Relaxed structures from a DFT study of a free-standing (100) film of 2 cation layers cut from polar orthorhombic (Pca21) HfO2; polar axis c, with 2 H2O taken up on each face per 25 Å² cell

They can include metastable forms, forms that only their symmetry keeps from distorting, and reference structures, such as a clean host or a free molecule. Many lattices were held, and may come from another functional. Learned potentials proposed many of the starting structures, and made any amorphous part.

A film (8 H, 4 Hf and 12 O atoms), relaxed in r2SCAN+rVV10:
24
Lattice="5.0147 0 0 0 5.0381 0 0 0 21.5" pbc="T T F"
H 4.973 2.554 7.023
O 0.114 3.455 7.324
H 2.634 0.284 7.363
H 4.235 3.877 7.518
O 2.949 4.766 8.084
O 2.344 2.207 8.371
H 1.113 1.207 8.53
O 0.357 0.573 8.697
Hf 1.368 3.715 9.229
Hf 3.619 1.243 9.609
O 4.633 3.059 10.04
O 2.291 4.997 10.585
O 2.291 2.478 10.916
O 4.632 0.54 11.461
Hf 3.619 3.762 11.892
Hf 1.368 1.196 12.271
O 0.357 3.093 12.803
H 1.113 3.726 12.971
O 2.344 4.726 13.13
O 2.948 2.246 13.417
H 4.235 1.358 13.982
H 2.634 2.803 14.137
O 0.113 0.936 14.176
H 4.973 0.034 14.477

A film (8 H, 4 Hf and 12 O atoms), relaxed in r2SCAN+rVV10:
24
Lattice="5.0147 0 0 0 5.0381 0 0 0 22.2" pbc="T T F"
H 0.566 3.398 6.992
O 0.126 3.399 7.846
H 3.292 2.742 7.932
H 3.732 4.467 8.212
H 0.758 1.129 8.362
O 2.603 2.434 8.544
O 2.966 4.932 8.609
O 0.474 0.732 9.196
Hf 1.355 3.798 9.532
Hf 3.616 1.284 10.044
O 4.634 3.166 10.448
O 2.244 0.008 11.093
O 2.244 2.527 11.106
O 4.634 0.647 11.751
Hf 3.616 3.804 12.155
Hf 1.355 1.279 12.668
O 0.474 3.251 13.003
O 2.966 2.414 13.59
O 2.603 4.953 13.655
H 0.757 3.646 13.838
H 3.732 1.949 13.989
H 3.293 0.224 14.267
O 0.125 0.882 14.353
H 0.564 0.879 15.208

A film (8 H, 4 Hf and 12 O atoms), relaxed in r2SCAN+rVV10:
24
Lattice="5.0147 0 0 0 5.0381 0 0 0 21.9" pbc="T T F"
H 0.794 3.428 7.007
O 0.329 3.622 7.823
H 2.24 1.736 8.079
H 3.622 4.332 8.202
H 0.281 0.556 8.293
O 2.976 4.926 8.632
O 2.614 2.399 8.668
O 0.451 0.714 9.235
Hf 1.353 3.779 9.616
Hf 3.65 1.271 10.114
O 4.636 3.139 10.507
O 2.252 0.02 11.068
O 2.291 2.519 11.286
O 4.624 0.602 11.892
Hf 3.605 3.809 12.312
Hf 1.381 1.239 12.696
O 0.356 3.147 13.226
H 1.105 3.78 13.408
O 2.353 4.784 13.587
O 2.942 2.304 13.815
H 4.237 1.397 14.4
H 2.628 2.872 14.528
O 0.112 0.978 14.593
H 4.97 0.076 14.893
